Relaxed structures from a DFT study of the I2 stacking fault on (0001) in a random wurtzite Ga0.25In0.75N alloy

They can include metastable forms and reference structures, such as a clean host or a free molecule. Learned potentials proposed many of the starting structures, and made any amorphous part.

The alloy (18 Ga, 54 In and 72 N atoms), relaxed in r2SCAN:
144
Lattice="10.3621 -5.9825 0 0 11.9651 0 0 1.9942 16.7904" pbc="T T T"
In 10.275 -1.977 0.268
Ga 6.891 -1.881 0.349
In 1.765 1.012 0.311
Ga 8.551 0.968 0.283
In 10.297 3.919 0.342
In 3.501 3.958 0.327
In 1.658 6.999 0.314
In 5.2 7.031 0.318
In 8.617 6.998 0.332
In 3.546 -1.945 0.365
Ga 5.286 0.957 0.397
In 6.919 3.917 0.413
N 6.777 -1.921 2.34
N 8.508 1.071 2.279
N 10.31 -2.005 2.422
N 5.341 0.948 2.387
N 5.176 6.951 2.437
N 1.769 1.046 2.463
N 3.509 3.977 2.463
N 10.234 4.058 2.501
N 8.588 6.814 2.495
N 1.703 7.027 2.472
N 3.614 10.087 2.532
N 7.009 3.883 2.59
Ga 5.243 -0.91 3.1
In 8.559 -0.944 3.055
Ga 6.919 1.95 3.073
In 10.258 1.999 3.129
Ga 8.602 4.944 3.149
In 1.736 4.958 3.134
In 6.882 8.012 3.113
In 1.726 10.977 3.103
In 10.323 -4.029 3.151
In 3.581 1.964 3.164
In 5.229 4.981 3.228
In 3.492 8.016 3.17
N 5.223 -0.802 5.108
N 6.821 1.908 5.061
N 8.59 4.965 5.112
N 8.631 -1.025 5.194
N 1.749 10.976 5.241
N 10.33 -4.021 5.294
N 10.354 1.927 5.274
N 1.864 4.868 5.296
N 3.6 7.94 5.324
N 6.747 7.933 5.265
N 3.64 2.088 5.351
N 5.08 5.082 5.406
In 6.873 -1.988 5.941
In 1.797 1.039 5.926
Ga 5.25 1.037 5.86
In 6.865 3.916 5.864
Ga 3.502 4.001 5.935
In 10.347 3.987 5.896
In 1.802 6.938 5.941
In 3.54 10.023 5.891
In 8.559 0.965 5.965
In 0.006 3.987 5.966
Ga 5.182 6.998 5.974
In 8.538 6.953 5.95
N 5.363 1.039 7.871
N 3.45 4.003 7.886
N 6.937 3.789 8.03
N 10.333 3.964 8.036
N 5.306 7.093 7.955
N 3.502 10.048 8.041
N 7.041 -2.062 8.107
N 10.218 -1.941 8.123
N 8.521 0.875 8.137
N 1.704 1.015 8.067
N 1.768 6.99 8.083
N 8.448 7.013 8.12
In 3.538 1.988 8.617
In 5.218 5.01 8.585
In 5.287 -0.964 8.726
Ga 8.606 -1.025 8.74
Ga 6.939 1.939 8.675
In 1.713 4.952 8.729
Ga 6.875 8.028 8.717
In 10.28 -4.012 8.78
In 10.329 1.94 8.763
In 8.593 4.957 8.77
In 3.514 8.035 8.772
In 1.703 10.956 8.783
N 6.952 2.001 10.647
N 8.654 -1.021 10.698
N 5.162 5.04 10.739
N 6.73 8.078 10.718
N 3.453 1.962 10.78
N 5.189 -1.089 10.885
N 1.725 4.95 10.879
N 8.729 5.024 10.922
N 0.155 8.008 10.922
N 10.325 -4.22 10.953
N 3.428 8.187 10.969
N 1.593 10.882 10.959
In 5.205 3.011 11.433
In 8.588 -3.023 11.498
In 3.418 -0.051 11.525
In 6.94 0.013 11.494
In 6.907 6.043 11.465
In 3.442 6.07 11.517
Ga 5.156 9.019 11.501
In 10.337 -0.02 11.596
In 1.688 2.921 11.573
In 8.688 2.97 11.566
Ga 10.356 5.871 11.592
Ga 1.702 9.016 11.583
N 5.231 9.033 13.483
N 7.058 0.139 13.65
N 5.204 3.023 13.574
N 10.346 5.764 13.582
N 6.923 5.965 13.609
N 1.581 9.027 13.574
N 8.743 -2.928 13.669
N 3.476 0.055 13.67
N 8.745 2.866 13.738
N 1.579 3.053 13.744
N 3.42 6.005 13.666
N 10.189 -0.078 13.787
In 6.961 -1.899 14.328
In 1.654 0.957 14.343
Ga 10.314 3.912 14.311
In 1.632 6.991 14.31
In 5.202 7.022 14.291
In 8.683 6.964 14.284
In 3.417 9.962 14.259
Ga 10.322 -1.978 14.351
In 5.245 1.044 14.37
Ga 8.631 1.008 14.407
In 3.454 3.973 14.356
In 6.964 3.952 14.368
N 10.172 3.882 16.32
N 0.005 3.983 16.314
N 8.488 1.082 16.416
N 5.239 7 16.433
N 8.597 6.979 16.418
N 3.426 9.998 16.411
N 6.915 -1.757 16.498
N 5.317 1.1 16.529
N 3.666 3.87 16.517
N 6.9 3.86 16.526
N 1.727 6.959 16.452
N 1.713 12.912 16.494

The alloy (18 Ga, 54 In and 72 N atoms), relaxed in r2SCAN:
144
Lattice="10.3621 -5.9825 0 0 11.9651 0 1.727 -0.9971 16.7905" pbc="T T T"
In 8.617 -4.969 0.332
In 10.278 -1.968 0.267
Ga 6.889 -1.88 0.349
In 1.772 1.011 0.314
Ga 8.552 0.966 0.286
In 10.304 3.919 0.34
In 3.506 3.962 0.321
In 1.658 6.999 0.318
In 5.196 7.032 0.312
In 3.542 -1.94 0.373
Ga 5.285 0.957 0.402
In 6.914 3.917 0.408
N 6.776 -1.919 2.34
N 8.508 1.071 2.282
N 10.314 -1.998 2.423
N 5.339 0.948 2.391
N 5.177 6.949 2.43
N 3.613 -1.879 2.539
N 1.775 1.04 2.466
N 3.513 3.977 2.454
N 10.236 4.06 2.498
N 8.59 6.815 2.501
N 1.702 7.027 2.477
N 7.007 3.884 2.583
In 6.879 -3.952 3.108
In 10.331 -4.026 3.145
In 1.724 -0.991 3.114
Ga 5.244 -0.911 3.106
In 8.557 -0.944 3.057
Ga 6.918 1.954 3.073
In 10.256 2.003 3.131
Ga 8.6 4.939 3.145
In 1.744 4.957 3.133
In 3.581 1.969 3.166
In 5.23 4.981 3.225
In 3.496 8.012 3.171
N 5.226 -0.808 5.115
N 6.815 1.917 5.061
N 8.583 4.953 5.109
N 8.627 -1.026 5.196
N 10.35 -4.012 5.292
N 1.748 -0.999 5.254
N 10.346 1.933 5.276
N 1.882 4.864 5.294
N 3.606 7.925 5.325
N 6.746 7.931 5.262
N 3.64 2.096 5.352
N 5.078 5.082 5.395
In 3.542 -1.961 5.886
In 1.811 1.033 5.929
Ga 5.244 1.039 5.853
In 6.848 3.924 5.88
In 10.337 3.99 5.914
In 1.794 6.934 5.923
In 8.55 6.952 5.911
In 6.879 -1.998 5.955
In 10.381 -1.978 5.954
In 8.549 0.967 5.959
Ga 3.517 4.007 5.957
Ga 5.189 6.981 5.98
N 5.345 1.039 7.85
N 3.477 4.012 7.918
N 3.509 -1.973 8.036
N 6.892 3.808 8.045
N 5.327 7.072 7.964
N 7.051 -2.082 8.136
N 10.245 -1.891 8.108
N 8.491 0.886 8.129
N 1.727 0.989 8.075
N 10.301 3.982 8.064
N 1.734 6.985 8.056
N 8.491 7.021 8.066
In 3.542 1.987 8.644
Ga 6.921 -3.984 8.713
In 10.306 -3.97 8.707
In 5.275 -0.963 8.687
Ga 8.615 -1.012 8.737
Ga 6.904 1.947 8.66
In 10.306 1.941 8.746
In 5.21 5.032 8.711
In 1.744 4.969 8.758
In 8.545 4.989 8.763
In 3.499 7.969 8.751
In 1.724 10.917 8.779
N 6.879 2.021 10.622
N 8.686 -0.988 10.697
N 6.889 7.865 10.712
N 10.377 -4.026 10.848
N 5.164 -1.003 10.829
N 3.462 1.98 10.812
N 10.46 2.023 10.906
N 1.903 5.011 10.916
N 8.458 5.069 10.921
N 5.147 5.196 10.922
N 3.333 7.892 10.933
N 1.701 10.735 10.955
In 6.934 0.029 11.442
In 8.61 -2.997 11.483
In 8.618 2.988 11.476
In 5.187 3.079 11.467
Ga 6.856 6.047 11.498
In 5.158 8.924 11.49
In 3.405 -0.032 11.575
In 10.432 -0.03 11.569
In 1.727 2.975 11.614
In 10.338 5.929 11.579
Ga 3.439 6.03 11.57
Ga 1.728 8.855 11.576
N 6.929 6.079 13.48
N 5.203 -2.927 13.639
N 8.764 -2.852 13.645
N 6.928 0.044 13.579
N 5.154 3.022 13.622
N 8.639 2.953 13.618
N 3.308 6.042 13.562
N 1.713 8.753 13.571
N 10.473 -5.929 13.737
N 10.475 -0.127 13.74
N 3.302 0.083 13.745
N 1.563 2.917 13.805
In 8.68 -4.886 14.334
In 3.371 4.007 14.302
In 6.927 4.05 14.268
In 10.404 3.951 14.294
Ga 1.681 6.902 14.309
In 5.125 6.993 14.267
In 3.381 9.943 14.322
Ga 10.352 -1.988 14.399
In 6.96 -1.939 14.372
In 8.693 0.948 14.382
Ga 1.688 1.019 14.38
In 5.181 0.999 14.353
N 11.9 0.889 16.32
N 1.737 0.996 16.338
N 10.212 -1.911 16.413
N 3.461 3.971 16.444
N 6.966 4.014 16.412
N 10.325 3.981 16.426
N 5.148 7.014 16.418
N 8.641 -4.748 16.504
N 7.039 -1.89 16.531
N 5.396 0.883 16.514
N 8.627 0.864 16.535
N 3.443 9.924 16.476

The alloy (18 Ga, 54 In and 72 N atoms), relaxed in r2SCAN:
144
Lattice="10.3621 -5.9825 0 0 11.9651 0 -1.727 -0.9971 16.7866" pbc="T T T"
In 8.616 -4.969 0.336
In 10.271 -1.969 0.268
In 1.756 1.007 0.318
Ga 8.549 0.967 0.282
In 10.295 3.917 0.345
In 3.498 3.96 0.323
In 1.65 6.995 0.316
In 5.193 7.023 0.317
In 3.537 -1.949 0.371
Ga 6.889 -1.882 0.352
Ga 5.283 0.953 0.403
In 6.919 3.912 0.409
N 6.779 -1.92 2.343
N 8.507 1.071 2.277
N 5.341 0.948 2.393
N -0.051 3.984 2.419
N 5.178 6.948 2.438
N 8.589 -5.154 2.501
N 3.614 -1.88 2.542
N 1.768 1.042 2.474
N 3.508 3.981 2.458
N 1.7 7.029 2.473
N -0.128 10.041 2.503
N 7.009 3.882 2.584
In 6.883 -3.953 3.113
In 1.724 -0.993 3.114
Ga 5.247 -0.91 3.106
In 8.559 -0.942 3.057
In -0.041 1.96 3.149
Ga 6.92 1.954 3.074
In 1.738 4.961 3.133
In -0.108 7.981 3.13
In 3.583 1.97 3.162
Ga 8.599 4.938 3.151
In 5.231 4.977 3.227
In 3.493 8.01 3.173
N 5.237 -0.801 5.118
N 6.822 1.917 5.061
N 8.583 4.949 5.114
N 8.636 -1.023 5.193
N 6.761 -4.033 5.268
N 1.751 -0.996 5.257
N -0.03 1.979 5.292
N 1.869 4.878 5.29
N -0.019 7.908 5.273
N 3.606 7.927 5.33
N 3.646 2.106 5.354
N 5.082 5.079 5.4
In 8.554 -5.027 5.938
In 3.555 -1.952 5.881
Ga 5.254 1.048 5.858
In 1.803 1.051 5.9
In 6.852 3.917 5.891
Ga 3.5 4.024 5.949
In 1.789 6.943 5.939
In -0.023 9.962 5.904
In 6.894 -1.993 5.955
In 8.547 0.962 5.968
In 0.018 4.008 5.971
Ga 5.199 6.983 5.969
N 5.366 1.06 7.866
N 3.43 4.051 7.908
N 5.353 7.07 7.943
N 3.538 -1.947 8.034
N 1.715 1.037 8.036
N -0.036 9.938 8.049
N 8.501 -4.996 8.104
N 7.086 -2.075 8.134
N 8.486 0.868 8.134
N 6.895 3.79 8.062
N -0.114 4.093 8.125
N 1.73 7.025 8.076
In 3.541 2.016 8.59
Ga 6.94 -3.975 8.695
In 1.73 -0.999 8.699
In 5.315 -0.949 8.686
Ga 6.934 1.942 8.712
In -0.068 2.014 8.732
In 5.195 5.023 8.663
In 3.538 7.982 8.716
Ga 8.638 -1.011 8.783
In 8.575 4.918 8.798
In 1.713 5.018 8.8
In -0.09 7.914 8.775
N 6.914 -4.004 10.664
N 3.459 2.037 10.744
N 7.012 2.035 10.709
N 1.696 -1.032 10.85
N 5.242 -0.954 10.826
N 8.791 -0.95 10.768
N 5.015 5.086 10.843
N -0.022 1.976 10.884
N -0.141 7.885 10.947
N 3.462 7.863 10.886
N 8.589 4.764 10.963
N 1.701 5.177 10.987
In 5.223 3.017 11.445
In 5.204 -2.988 11.511
In 3.452 0.023 11.486
In 7.014 0.025 11.537
Ga 8.613 2.876 11.535
In 1.725 3.056 11.515
Ga -0.034 6.012 11.546
Ga 3.422 6.019 11.539
In 6.873 5.98 11.526
In 1.684 8.903 11.527
In 8.591 -2.969 11.552
In -0.061 -0.046 11.597
N 8.599 2.763 13.536
N -0.163 6.023 13.54
N 3.489 6.036 13.514
N 3.46 0.027 13.619
N 5.215 2.949 13.591
N 5.322 -2.865 13.666
N 7.031 -0.119 13.713
N 1.696 3.001 13.665
N 7.014 6.054 13.69
N 1.736 9.013 13.674
N 8.455 -3.059 13.754
N -0.161 0.065 13.762
Ga 8.586 0.92 14.299
In -0.095 3.992 14.293
In 3.488 4.009 14.277
In 6.957 3.971 14.277
In 1.669 6.957 14.262
In 5.223 7.068 14.345
In -0.089 9.923 14.325
Ga 8.588 -4.956 14.355
In 3.504 -1.961 14.378
Ga 6.9 -1.98 14.39
In 5.241 0.943 14.365
In 1.714 0.978 14.38
N 8.636 -4.983 16.318
N 8.443 0.892 16.31
N 6.757 -1.907 16.404
N -0.003 3.968 16.436
N 3.513 4.001 16.421
N 6.87 3.986 16.411
N 1.69 7.002 16.414
N 5.184 -4.753 16.511
N 3.583 -1.897 16.536
N 1.931 0.876 16.536
N 5.171 0.863 16.523
N -0.021 9.918 16.48

The alloy (18 Ga, 54 In and 72 N atoms), relaxed in r2SCAN:
144
Lattice="10.3621 -5.9825 0 0 11.9651 0 1.727 0.9971 16.7881" pbc="T T T"
In 10.282 -1.965 0.257
In 1.766 1.014 0.344
Ga 8.537 0.965 0.289
In 10.29 3.923 0.33
In 3.486 3.958 0.332
In 1.643 7.003 0.295
In 5.205 7.018 0.31
In 8.636 6.993 0.341
In 3.551 -1.945 0.386
Ga 6.905 -1.88 0.351
Ga 5.287 0.95 0.399
In 6.904 3.909 0.405
N 6.782 -1.917 2.344
N 8.498 1.068 2.28
N 10.312 -1.998 2.413
N 5.341 0.947 2.394
N 5.183 6.942 2.431
N 1.77 1.049 2.49
N 3.506 3.978 2.463
N 10.234 4.062 2.494
N 8.597 6.813 2.503
N 1.699 7.027 2.455
N 3.618 10.087 2.547
N 7.007 3.88 2.582
Ga 5.248 -0.911 3.112
In 8.559 -0.942 3.063
Ga 6.917 1.952 3.08
In 10.252 1.999 3.111
Ga 8.599 4.941 3.146
In 1.738 4.963 3.13
In 6.884 8.011 3.107
In 1.726 10.974 3.109
In 10.323 -4.019 3.162
In 3.585 1.97 3.174
In 5.231 4.976 3.228
In 3.495 8.007 3.155
N 5.224 -0.807 5.123
N 6.819 1.912 5.07
N 8.582 4.958 5.11
N 8.621 -1.021 5.201
N 1.755 10.978 5.248
N 10.332 -4.006 5.308
N 10.344 1.925 5.253
N 1.874 4.873 5.287
N 3.606 7.928 5.309
N 6.752 7.928 5.264
N 3.642 2.101 5.362
N 5.082 5.073 5.401
In 1.803 1.046 5.926
Ga 5.247 1.038 5.863
In 6.859 3.916 5.888
In 10.346 3.983 5.875
In 1.794 6.945 5.914
In 8.544 6.946 5.944
In 3.539 10.003 5.891
In 6.875 -1.999 5.959
In 10.376 -1.968 5.957
In 8.557 0.969 5.976
Ga 3.504 4.016 5.954
Ga 5.185 6.98 5.963
N 5.351 1.037 7.867
N 3.445 4.041 7.917
N 5.316 7.059 7.934
N 10.344 3.968 8.006
N 1.742 7.017 8.041
N 3.494 9.994 8.048
N 7.035 -2.089 8.142
N 10.229 -1.867 8.104
N 1.712 1.037 8.071
N 6.928 3.786 8.062
N 8.479 6.997 8.119
N 8.514 0.887 8.152
In 3.546 2.016 8.622
In 10.285 -3.93 8.717
In 5.258 -0.97 8.704
Ga 6.92 1.924 8.689
In 5.225 5.011 8.655
Ga 6.879 7.966 8.711
In 1.71 10.964 8.748
Ga 8.597 -1.018 8.752
In 10.334 1.968 8.766
In 8.619 4.936 8.768
In 1.712 5.02 8.762
In 3.515 7.963 8.758
N 8.617 -1.01 10.71
N 6.92 1.961 10.659
N 6.733 7.864 10.694
N 5.102 -1.035 10.845
N 3.465 2.043 10.778
N 5.199 5.108 10.828
N 10.324 -3.92 10.86
N 10.516 2.074 10.933
N 8.795 4.874 10.923
N 1.723 5.189 10.922
N 3.435 7.814 10.94
N 1.597 10.916 10.909
In 6.885 -2.063 11.447
In 1.712 1.026 11.516
In 5.189 0.992 11.509
In 8.695 1.003 11.47
In 6.922 3.963 11.467
In 3.453 4.053 11.544
Ga 5.14 6.958 11.465
In 8.576 6.963 11.467
In 10.374 -1.907 11.588
Ga 10.407 3.946 11.57
Ga 1.718 7.034 11.589
In 3.364 9.885 11.565
N 5.154 6.954 13.435
N 6.914 -2.017 13.606
N 8.78 0.891 13.631
N 6.931 3.923 13.617
N 10.461 3.928 13.553
N 8.636 7.044 13.617
N 1.582 7.054 13.608
N 5.191 0.937 13.654
N 1.722 1.187 13.681
N 3.365 3.917 13.707
N 3.248 9.87 13.734
N 10.524 -1.854 13.771
In 3.378 6.007 14.243
In 8.7 2.932 14.339
Ga 1.733 3.039 14.341
In 6.896 5.978 14.261
In 10.376 5.977 14.263
Ga 1.623 8.916 14.309
In 5.129 8.951 14.274
In 8.718 -2.906 14.368
In 3.392 -0.02 14.354
In 6.977 -0.01 14.367
Ga 10.389 0.044 14.352
In 5.181 2.951 14.383
N 11.866 2.882 16.318
N 1.748 2.992 16.31
N 10.227 0.094 16.383
N 3.459 5.972 16.397
N 6.944 5.988 16.409
N 10.307 5.977 16.406
N 5.155 9.002 16.427
N 8.658 -2.76 16.534
N 7.048 0.092 16.529
N 5.387 2.871 16.541
N 8.62 2.856 16.507
N 3.448 11.922 16.509

The alloy (18 Ga, 54 In and 72 N atoms), relaxed in r2SCAN:
144
Lattice="10.3621 -5.9825 0 0 11.9651 0 -1.727 0.9971 16.79" pbc="T T T"
In 8.638 -4.959 0.343
In 10.292 -1.972 0.269
In 1.773 1.01 0.32
Ga 8.548 0.965 0.298
In 10.289 3.939 0.321
In 3.514 3.962 0.321
In 1.648 6.998 0.319
In 5.199 7.035 0.294
In 3.539 -1.937 0.38
Ga 6.902 -1.885 0.35
Ga 5.286 0.95 0.414
In 6.906 3.923 0.41
N 6.779 -1.922 2.342
N 8.502 1.067 2.287
N 5.337 0.946 2.403
N -0.047 3.981 2.424
N 5.179 6.946 2.419
N 3.612 -1.877 2.543
N 1.771 1.045 2.471
N 3.514 3.979 2.455
N 8.597 6.817 2.503
N 1.701 7.025 2.476
N -0.129 10.049 2.486
N 7.007 3.884 2.585
In 6.882 -3.956 3.105
In 1.723 -0.989 3.112
Ga 5.244 -0.914 3.11
In 8.558 -0.945 3.061
Ga 6.917 1.952 3.079
Ga 8.6 4.943 3.145
In 1.745 4.958 3.135
In -0.109 7.987 3.113
In -0.033 1.957 3.163
In 3.581 1.97 3.171
In 5.231 4.982 3.227
In 3.497 8.011 3.162
N 5.223 -0.808 5.121
N 6.817 1.912 5.067
N 8.583 4.958 5.108
N 8.62 -1.021 5.198
N 1.752 -0.991 5.25
N -0.025 1.97 5.31
N 1.875 4.869 5.296
N -0.022 7.909 5.254
N 3.606 7.93 5.318
N 6.751 7.928 5.258
N 3.64 2.099 5.36
N 5.08 5.075 5.4
In 3.54 -1.958 5.897
In 1.807 1.039 5.933
Ga 5.246 1.037 5.86
In 6.858 3.917 5.881
In 1.789 6.946 5.914
In 8.54 6.946 5.94
In -0.02 9.964 5.883
In 6.875 -1.999 5.955
In 8.554 0.969 5.973
In 0.008 4.011 5.954
Ga 3.508 4.011 5.959
Ga 5.19 6.981 5.965
N 5.352 1.036 7.862
N 3.456 4.03 7.925
N 5.329 7.063 7.935
N 6.925 3.79 8.05
N 1.73 7.016 8.045
N -0.035 9.94 8.015
N 7.04 -2.085 8.132
N 3.5 -1.963 8.056
N 8.503 0.889 8.147
N 1.719 1.015 8.08
N -0.147 4.105 8.105
N 8.47 6.999 8.112
In 3.55 2 8.634
In 5.275 -0.967 8.708
Ga 6.913 1.935 8.685
In -0.077 2.033 8.699
In 1.706 5.005 8.736
In 5.236 5.017 8.658
In 3.521 7.96 8.731
Ga 6.887 7.985 8.722
Ga 8.588 -1.009 8.755
In 8.605 4.943 8.768
In -0.049 7.939 8.783
In 1.698 10.937 8.759
N 6.901 1.993 10.649
N 8.612 -0.98 10.717
N 6.752 7.913 10.715
N 5.146 -1.026 10.845
N -0.021 2.01 10.834
N 3.468 2.009 10.797
N 5.223 5.135 10.834
N 8.768 4.9 10.917
N 1.711 5.145 10.892
N 3.451 7.809 10.901
N 1.572 10.837 10.927
N 0.118 8.025 10.957
In 6.916 -2.026 11.53
In 1.714 0.952 11.498
In 5.213 0.99 11.535
In 8.63 1.025 11.522
In -0.014 4.023 11.533
In 6.922 3.974 11.507
In 3.472 4.052 11.493
Ga 1.741 7.004 11.514
Ga 5.161 6.994 11.465
In 8.577 6.983 11.496
In 3.409 9.882 11.527
Ga -0.032 9.904 11.582
N 5.216 7.051 13.439
N 1.693 6.967 13.475
N 3.496 3.957 13.638
N -0.213 9.872 13.578
N 8.609 -4.793 13.658
N 7.078 -1.868 13.728
N 1.735 0.944 13.651
N 5.335 0.901 13.68
N 8.479 1.061 13.718
N -0.096 3.925 13.702
N 6.997 3.923 13.67
N 3.447 9.956 13.672
In 3.48 6.025 14.224
In 5.268 -2.92 14.331
Ga 8.64 -2.945 14.332
Ga 8.55 2.942 14.328
In -0.06 5.999 14.282
In 6.905 6.001 14.265
In 1.638 8.972 14.271
In -0.071 11.935 14.296
In 3.514 0.002 14.389
Ga 6.928 0.022 14.384
In 5.228 2.933 14.396
In 1.735 2.962 14.364
N 8.659 -2.99 16.302
N 8.435 2.892 16.337
N 6.776 0.082 16.407
N 0.017 5.967 16.43
N 3.512 6.009 16.38
N 6.846 5.997 16.404
N 1.682 9.012 16.425
N 5.208 -2.763 16.506
N 3.592 0.096 16.547
N 1.943 2.875 16.529
N 5.169 2.859 16.549
N -0.011 11.92 16.461

The alloy (18 Ga, 54 In and 72 N atoms), relaxed in r2SCAN:
144
Lattice="10.3621 -5.9825 0 0 11.9651 0 0 -1.9942 16.7908" pbc="T T T"
In 8.619 -4.96 0.325
In 10.276 -1.99 0.269
Ga 6.894 -1.882 0.349
In 1.764 1.01 0.314
Ga 8.554 0.964 0.295
In 10.297 3.938 0.337
In 1.663 7.003 0.298
In 5.191 7.032 0.304
In 3.539 -1.926 0.372
Ga 5.291 0.944 0.396
In 3.501 3.945 0.355
In 6.925 3.906 0.414
N 6.775 -1.922 2.34
N 8.504 1.066 2.284
N 10.307 -2.008 2.423
N 5.341 0.942 2.392
N 5.176 6.947 2.426
N 8.59 -5.15 2.489
N 3.613 -1.875 2.536
N 1.769 1.044 2.465
N 3.509 3.971 2.482
N 10.237 4.065 2.499
N 1.706 7.027 2.459
N 7.011 3.878 2.589
In 6.88 -3.956 3.105
In 1.727 -0.988 3.114
Ga 5.244 -0.914 3.11
In 8.554 -0.947 3.061
Ga 6.919 1.948 3.08
In 10.258 2 3.11
Ga 8.599 4.943 3.145
In 1.736 4.96 3.129
In 10.323 -4.031 3.155
In 3.583 1.96 3.174
In 5.233 4.979 3.226
In 3.494 8.014 3.161
N 5.223 -0.808 5.122
N 6.817 1.911 5.069
N 8.583 4.962 5.107
N 8.617 -1.019 5.2
N 6.75 -4.038 5.259
N 10.334 -4.011 5.298
N 1.757 -0.988 5.253
N 10.344 1.927 5.252
N 1.869 4.874 5.291
N 3.603 7.929 5.314
N 3.64 2.097 5.362
N 5.08 5.076 5.403
In 8.543 -5.015 5.941
In 3.542 -1.962 5.898
In 1.801 1.047 5.929
Ga 5.246 1.038 5.864
In 6.859 3.918 5.881
In 10.343 3.984 5.875
In 1.79 6.946 5.92
In 6.874 -2.002 5.957
In 8.558 0.972 5.975
In 0.008 4.008 5.95
Ga 3.501 4.013 5.953
Ga 5.186 6.984 5.964
N 5.351 1.042 7.87
N 3.439 4.035 7.919
N 5.321 7.067 7.936
N 10.334 3.972 8.007
N 8.48 -4.959 8.108
N 7.039 -2.096 8.137
N 3.506 -1.976 8.055
N 10.215 -1.878 8.098
N 1.707 1.033 8.071
N 6.93 3.796 8.053
N 1.731 7.019 8.05
N 8.512 0.896 8.152
In 3.538 2.007 8.629
In 5.224 5.016 8.637
Ga 6.89 -4.001 8.725
In 10.282 -3.938 8.73
In 1.713 -1.01 8.732
In 5.276 -0.969 8.701
Ga 8.59 -1.012 8.743
Ga 6.92 1.939 8.688
In 1.692 5.01 8.747
In 10.327 1.979 8.785
In 8.613 4.956 8.766
In 3.515 7.953 8.762
N 6.761 -4.113 10.721
N 8.6 -0.985 10.694
N 6.918 2 10.659
N 5.154 -1.032 10.84
N 3.446 2.02 10.792
N 5.189 5.127 10.803
N 10.338 -3.939 10.873
N 1.624 -1.085 10.885
N 8.785 4.918 10.913
N 1.674 5.16 10.905
N 3.429 7.79 10.947
N 0.14 8.085 10.964
In 3.418 -2.087 11.525
In 6.916 -2.077 11.472
In 1.706 0.965 11.531
In 5.201 0.998 11.497
In 8.677 1.02 11.475
In 6.912 4.009 11.461
In 3.442 4.063 11.483
Ga 5.15 6.961 11.482
In 8.607 -4.989 11.564
In 10.314 -1.923 11.586
Ga 1.695 7 11.569
Ga 0.031 9.987 11.564
N 10.356 4.168 13.543
N 5.193 6.972 13.457
N 7.07 -2.116 13.635
N 8.733 0.937 13.646
N 5.231 0.955 13.64
N 3.416 3.964 13.625
N 6.917 4.035 13.613
N 1.527 6.893 13.566
N 3.462 -2.061 13.67
N 1.642 0.918 13.704
N 8.787 -4.858 13.751
N 10.208 -1.923 13.767
In 3.4 6.021 14.236
In 5.25 -3.016 14.341
Ga 0 0.027 14.295
Ga 10.288 -0.035 14.332
In 1.646 2.982 14.324
In 5.192 2.99 14.322
In 8.673 3.008 14.268
In 6.962 6.073 14.325
In 1.646 8.948 14.295
Ga 8.65 -2.971 14.396
In 6.975 -0.082 14.365
In 3.469 -0.043 14.372
N 10.169 -0.091 16.339
N 0.012 -0.016 16.272
N 8.497 -2.91 16.413
N 8.59 2.999 16.407
N 3.426 6.041 16.396
N 6.912 -5.744 16.498
N 5.32 -2.902 16.511
N 3.668 -0.122 16.535
N 6.904 -0.142 16.527
N 1.732 2.961 16.469
N 5.233 2.997 16.46
N 1.71 8.932 16.458
